Relaxed structures from a DFT study of amorphous NiAl; melt-quenched

They can include metastable forms, forms that only their symmetry keeps from distorting, and reference structures, such as a clean host or a free molecule. Many lattices were held, and may come from another functional. Learned potentials proposed many of the starting structures, and made any amorphous part.

A cell of the glass (70 Al and 70 Ni atoms), relaxed in PBEsol with its volume free:
140
Lattice="12.0284 0 0 0 12.0284 0 0 0 12.0284" pbc="T T T"
Al 6.847 3.735 0.236
Al 6.271 9.357 0.413
Al 7.974 11.408 0.787
Ni 1.089 5.524 0.933
Al 3.683 0.945 1.022
Al 3.529 10.068 0.969
Al 10.638 0.002 1.119
Ni 2.479 3.089 1.145
Al 11.052 6.788 1.075
Ni 7.136 7 1.055
Ni 4.715 7.716 1.131
Ni 2.302 7.935 1.187
Al 0.284 9.234 1.165
Ni 9.812 9.628 1.164
Ni 4.832 3.162 1.282
Ni 0.226 2.207 1.412
Ni 5.619 11.495 1.46
Al 9.809 2.488 1.605
Al 8.616 5.209 1.596
Al 1.427 11.825 1.552
Ni 10.941 4.507 1.744
Al 3.296 5.518 1.7
Ni 7.398 1.714 1.825
Ni 5.577 5.457 2.027
Ni 7.326 9.61 2.514
Al 8.785 7.793 2.569
Al 1.19 4.019 2.877
Ni 11.776 10.67 2.889
Ni 3.485 11.531 3.047
Al 5.033 1.454 3.111
Ni 2.311 1.662 3.144
Al 6.497 3.721 3.113
Al 1.107 6.959 3.065
Ni 10.998 8.25 3.109
Ni 9.417 0.793 3.151
Al 6.137 7.422 3.201
Al 5.051 9.795 3.186
Al 11.992 0.958 3.349
Ni 3.62 7.449 3.297
Al 2.193 9.495 3.309
Al 7.168 11.821 3.295
Ni 8.906 3.601 3.514
Ni 3.848 3.826 3.495
Al 9.494 10.321 3.532
Ni 11.194 3.099 3.664
Al 10.37 5.685 3.665
Ni 7.845 5.828 3.782
Ni 7.337 1.905 4.39
Ni 1.404 11.44 4.608
Ni 5.425 5.453 4.762
Al 2.772 5.677 4.904
Al 0.05 9.442 5.039
Ni 10.906 11.769 4.979
Ni 11.884 6.842 5.135
Al 9.714 7.815 5.147
Ni 5.747 0.092 5.184
Al 2.326 2.976 5.158
Al 7.078 9.839 5.168
Al 3.357 0.511 5.317
Al 9.769 1.985 5.288
Ni 3.909 10.073 5.259
Ni 8.432 11.853 5.299
Al 5.28 2.782 5.391
Al 4.602 7.699 5.413
Ni 2.111 8.039 5.354
Ni 0.318 1.861 5.453
Al 11.806 4.39 5.529
Al 7.623 4.071 5.563
Al 7.281 6.951 5.77
Ni 9.564 5.453 6.044
Al 9.877 10.372 6.442
Ni 3.802 4.099 6.591
Al 7.189 1.307 6.798
Al 0.312 11.928 6.92
Ni 11.071 8.482 7.027
Ni 8.468 8.639 6.983
Ni 6.004 8.858 7.004
Ni 2.578 11.13 7.137
Ni 4.645 1.39 7.225
Al 5.439 5.723 7.213
Ni 3.179 6.463 7.175
Ni 9.894 0.553 7.311
Ni 2.021 1.767 7.31
Al 0.861 6.869 7.279
Al 5.086 11.082 7.284
Ni 9.045 3 7.412
Al 3.463 8.859 7.354
Al 11.471 2.496 7.504
Al 1.668 4.259 7.583
Ni 6.125 3.414 7.759
Ni 11.4 4.885 7.876
Al 7.991 4.947 8.007
Al 1.016 9.466 7.976
Al 9.96 6.707 8.124
Al 7.27 7.468 8.618
Al 8.441 10.725 8.641
Al 3.697 2.996 8.717
Ni 10.904 10.461 8.658
Ni 4.858 7.647 8.847
Al 3.251 0.427 9.015
Al 8.694 1.34 9.118
Ni 1.204 11.417 9.217
Ni 2.281 7.693 9.258
Ni 11.786 7.883 9.269
Ni 9.374 8.552 9.311
Al 11.326 0.688 9.438
Al 5.858 1.623 9.428
Ni 6.193 5.487 9.447
Al 3.755 5.633 9.351
Ni 3.573 10.069 9.401
Ni 0.578 3.169 9.539
Al 6.063 9.707 9.49
Al 10.116 3.761 9.588
Al 0.818 5.727 9.846
Ni 7.618 3.382 9.869
Ni 7.17 11.895 10.377
Ni 5.04 3.711 10.595
Al 8.119 5.661 10.739
Ni 10.526 6.129 10.674
Ni 6.559 7.678 10.824
Al 1.559 9.502 10.756
Ni 3.698 1.813 10.904
Al 10.834 9.45 10.915
Ni 9.622 11.674 10.875
Al 4.043 8.293 10.96
Ni 8.131 9.799 10.955
Al 4.89 11.535 11.046
Al 2.594 4 11.081
Al 1.3 1.569 11.288
Ni 2.562 11.585 11.31
Ni 10.844 1.861 11.38
Ni 2.728 6.349 11.397
Ni 0.084 11.428 11.434
Ni 0.558 7.521 11.49
Al 8.379 1.677 11.591
Al 11.825 3.995 11.681
Al 5.214 5.859 11.697
Ni 9.307 3.917 11.782
Al 8.93 7.816 11.755
Ni 5.937 1.496 11.888

A cell of the glass (70 Al and 70 Ni atoms), relaxed in PBEsol with its volume free:
140
Lattice="12.0271 0 0 0 12.0271 0 0 0 12.0271" pbc="T T T"
Al 8.401 5.361 0.11
Ni 4.123 4.136 0.26
Ni 9.948 3.365 0.439
Ni 6.054 6.036 0.407
Ni 4.7 7.978 0.632
Ni 11.514 11.173 0.641
Al 5.282 2.231 0.71
Ni 10.837 5.602 0.656
Ni 7.75 10.835 0.679
Al 2.304 2.664 0.794
Al 7.428 8.176 0.779
Al 11.545 1.472 0.852
Ni 11.713 8.485 0.867
Ni 3.674 10.12 0.972
Al 7.958 2.135 1.273
Al 3.493 6.097 1.422
Al 0.808 6.46 1.531
Ni 1.929 0.143 1.642
Ni 2.061 8.482 1.771
Al 9.569 0.02 1.891
Al 11.939 3.762 1.931
Al 9.733 7.43 1.926
Al 5.898 11.835 1.86
Al 6.451 4.327 1.951
Ni 5.882 9.448 2.241
Ni 3.936 1.168 2.389
Al 0.733 10.327 2.376
Al 9.551 4.7 2.515
Ni 10.286 9.848 2.488
Ni 1.918 4.657 2.605
Al 6.027 6.851 2.607
Ni 10.046 2.256 2.757
Al 3.929 3.578 2.82
Ni 11.697 0.344 3.078
Al 3.923 8.167 3.107
Al 7.893 10.381 3.122
Al 3.667 10.906 3.129
Ni 1.748 2.138 3.167
Al 11.89 8.095 3.288
Ni 7.833 0.711 3.429
Al 5.932 2.035 3.426
Ni 7.844 8.056 3.454
Ni 7.934 3.292 3.612
Ni 1.984 6.851 3.701
Ni 9.979 6.762 4.212
Al 11.98 5.481 4.252
Al 7.813 5.737 4.31
Ni 5.574 11.827 4.321
Ni 5.741 4.26 4.362
Ni 9.759 11.434 4.42
Al 11.8 2.402 4.516
Al 1.986 9.151 4.533
Al 1.556 11.976 4.454
Al 5.639 9.34 4.637
Ni 11.868 10.158 4.571
Ni 10.033 4.03 4.697
Al 9.697 9.072 4.714
Al 3.827 5.703 4.806
Al 3.667 1.489 4.867
Al 1.964 3.858 4.861
Al 9.289 1.675 5.049
Ni 5.857 6.879 5.034
Ni 3.582 10.746 5.55
Al 7.616 11.574 5.639
Ni 6.62 1.888 5.685
Ni 3.657 7.985 5.729
Ni 11.66 0.352 5.761
Al 11.905 7.794 5.915
Al 7.927 3.861 6.024
Ni 1.619 6.028 5.979
Al 7.618 8.182 5.967
Ni 1.532 2.039 6.28
Ni 3.885 3.441 6.294
Al 9.898 5.681 6.326
Ni 11.865 4.215 6.454
Al 5.133 0.206 6.711
Al 5.657 4.911 6.696
Ni 1.351 9.851 6.687
Ni 6.06 10.036 6.79
Al 10.954 10.205 6.783
Ni 9.539 0.059 6.948
Ni 7.661 6.042 6.989
Ni 9.727 7.957 7.001
Al 2.151 11.972 7.125
Al 11.083 2.095 7.356
Ni 3.604 5.952 7.452
Al 5.436 7.597 7.488
Al 8.252 2.025 7.623
Al 1.942 4.117 7.562
Al 2.028 7.76 7.597
Ni 5.697 2.205 7.931
Al 3.824 9.895 7.86
Al 8.238 10.01 7.857
Ni 7.104 0.042 8.105
Ni 9.75 4.013 8.109
Al 3.429 1.946 8.227
Al 11.583 6.104 8.217
Ni -0.001 11.953 8.192
Ni 11.88 8.494 8.287
Ni 7.105 4.049 8.502
Ni 7.561 7.873 8.523
Al 4.487 4.28 8.943
Ni 10.198 10.463 9.034
Ni 9.514 0.805 9.157
Ni 0.204 4.058 9.156
Ni 3.748 7.828 9.225
Ni 5.924 9.673 9.192
Al 1.425 10.025 9.161
Al 0.989 1.844 9.274
Al 8.431 5.849 9.318
Al 9.852 8.142 9.411
Ni 2.628 0.096 9.536
Al 2.169 5.823 9.545
Al 5.091 11.958 9.484
Al 7.117 1.854 9.944
Al 10.527 2.639 10.221
Ni 2.527 3.415 10.203
Al 8.015 11.317 10.285
Ni 4.652 2.172 10.424
Ni 10.432 5.158 10.358
Al 5.964 7.496 10.364
Ni 3.593 9.986 10.403
Ni 8.466 3.668 10.47
Al 11.323 11.928 10.496
Ni 7.905 9.031 10.619
Ni 11.713 9.389 10.656
Al 6.182 4.272 10.905
Ni 4.156 6.009 10.85
Al 11.966 6.944 10.893
Ni 1.331 0.953 11.43
Al 2.571 7.917 11.427
Ni 0.328 3.378 11.534
Ni 6.292 0.476 11.614
Ni 9.216 0.959 11.636
Ni 9.552 7.352 11.566
Al 5.721 10.059 11.639
Al 3.692 0.211 11.842
Ni 1.817 5.261 11.827
Al 1.599 10.456 11.83
Al 9.749 9.739 12.009

A cell of the glass (70 Al and 70 Ni atoms), relaxed in PBEsol with its volume free:
140
Lattice="12.0206 0 0 0 12.0206 0 0 0 12.0206" pbc="T T T"
Ni 10.058 11.548 0.032
Al 10.992 7.621 0.165
Al 7.72 11.079 0.175
Ni 7.235 1.591 0.557
Al 1.474 4.875 0.554
Al 2.456 0.215 0.707
Al 0.021 2.721 0.674
Ni 1.334 7.33 0.735
Ni 8.841 4.293 0.843
Al 2.524 9.501 0.76
Al 9.622 1.745 0.926
Ni 11.162 5.266 0.861
Ni 0.024 9.709 0.885
Ni 0.084 0.429 0.968
Ni 4.774 1.237 0.952
Ni 2.383 2.583 0.957
Al 4.03 4.306 0.985
Ni 7.228 8.722 1.042
Ni 9.555 9.443 1.01
Al 8.707 6.71 1.327
Al 6.505 3.702 1.519
Al 5.053 8.883 1.791
Al 6.029 6.441 1.871
Ni 6.23 10.98 2.106
Al 3.118 6.785 2.271
Ni 8.632 0.147 2.39
Ni 1.504 11.039 2.516
Ni 8.329 2.763 2.597
Al 10.918 11.174 2.569
Al 6.475 1.243 2.791
Ni 0.396 3.634 2.789
Al 10.172 4.237 2.798
Ni 2.567 4.435 2.845
Al 0.399 6.099 2.782
Al 10.535 8.275 2.771
Al 1.044 8.709 2.845
Al 1.226 1.404 2.896
Al 3.915 2.379 2.894
Al 3.982 11.623 2.886
Ni 10.745 1.614 3.003
Ni 7.716 5.168 2.983
Al 8.31 9.893 3.063
Ni 5.041 4.757 3.156
Ni 3.314 9.296 3.228
Ni 7.24 7.784 3.585
Ni 4.747 7.362 3.868
Al 5.698 9.744 4.243
Al 9.138 6.476 4.339
Ni 6.614 3.194 4.393
Ni 7.156 11.614 4.422
Al 8.772 1.62 4.507
Ni 2.116 7.392 4.479
Ni 0.15 0.211 4.686
Al 2.005 10.579 4.729
Ni 9.642 11.408 4.67
Ni 2.836 0.834 4.766
Ni 8.956 4.06 4.807
Ni 0.878 5.109 4.819
Al 3.419 5.453 4.817
Ni 11.709 7.422 4.763
Ni 9.591 8.691 4.848
Al 11.415 2.928 4.938
Al 1.969 3.09 4.948
Ni 4.28 3.228 5.018
Al 6.428 5.835 4.964
Al 11.502 9.925 5.116
Al 5.503 1.098 5.306
Al 3.636 8.745 5.631
Ni 6.007 8.093 5.944
Al 10.801 5.414 5.998
Al 7.958 9.637 5.998
Al 10.704 0.862 6.53
Ni 7.666 2.501 6.49
Ni 1.197 8.923 6.543
Al 7.939 0.167 6.565
Al 1.423 6.478 6.613
Ni 8.461 7.295 6.611
Ni 5.977 10.626 6.648
Al 3.725 11.313 6.629
Ni 0.99 1.739 6.709
Al 3.479 1.935 6.867
Ni 10.024 3.216 6.863
Al 5.56 3.832 6.881
Al 8.231 4.8 6.944
Ni 2.955 4.391 7.017
Ni 9.977 10.668 7.03
Al 0.842 11.353 6.957
Al 4.271 6.666 7.056
Al 10.683 8.185 7.112
Ni 0.425 4.114 7.17
Ni 6.463 6.179 7.452
Ni 5.592 0.79 7.682
Ni 4.428 9.036 7.836
Al 6.73 8.58 8.201
Ni 9.144 1.253 8.346
Ni 0.453 7.365 8.53
Ni 2.653 0.341 8.58
Al 2.218 9.817 8.565
Ni 8.944 9.245 8.713
Ni 11.807 9.779 8.653
Ni 0.185 0.513 8.837
Al 7.016 2.27 8.791
Al 1.933 2.645 8.844
Al 11.206 2.621 8.751
Al 10.935 5.337 8.845
Ni 2.792 7.376 8.808
Ni 4.524 2.64 8.915
Al 7.464 11.242 8.909
Al 1.598 5.258 9.018
Al 8.365 6.5 8.98
Ni 8.932 3.85 9.088
Ni 6.499 4.519 9.111
Al 4.211 4.98 9.069
Al 4.764 11.119 9.107
Ni 5.2 7.088 9.405
Al 10.142 11.393 9.424
Ni 10.454 7.615 9.598
Al 4.003 8.902 10.343
Ni 6.174 0.535 10.549
Ni 0.524 3.662 10.534
Ni 6.398 9.676 10.463
Al 8.573 1.254 10.647
Al 0.954 8.54 10.606
Al 3.71 1.257 10.673
Ni 2.799 10.936 10.716
Ni 3.05 3.831 10.81
Ni 0.259 6.163 10.771
Ni 10.699 9.596 10.817
Ni 1.412 1.392 10.883
Ni 10.971 1.477 10.87
Al 0.372 11.259 10.889
Al 8.563 8.503 10.995
Al 5.672 2.911 11.085
Al 10.226 3.771 11.062
Al 7.537 4.912 11.103
Ni 9.55 6.021 11.064
Al 3.056 6.484 11.123
Ni 5.213 5.279 11.275
Al 6.061 7.474 11.492
Al 4.946 10.998 12.016
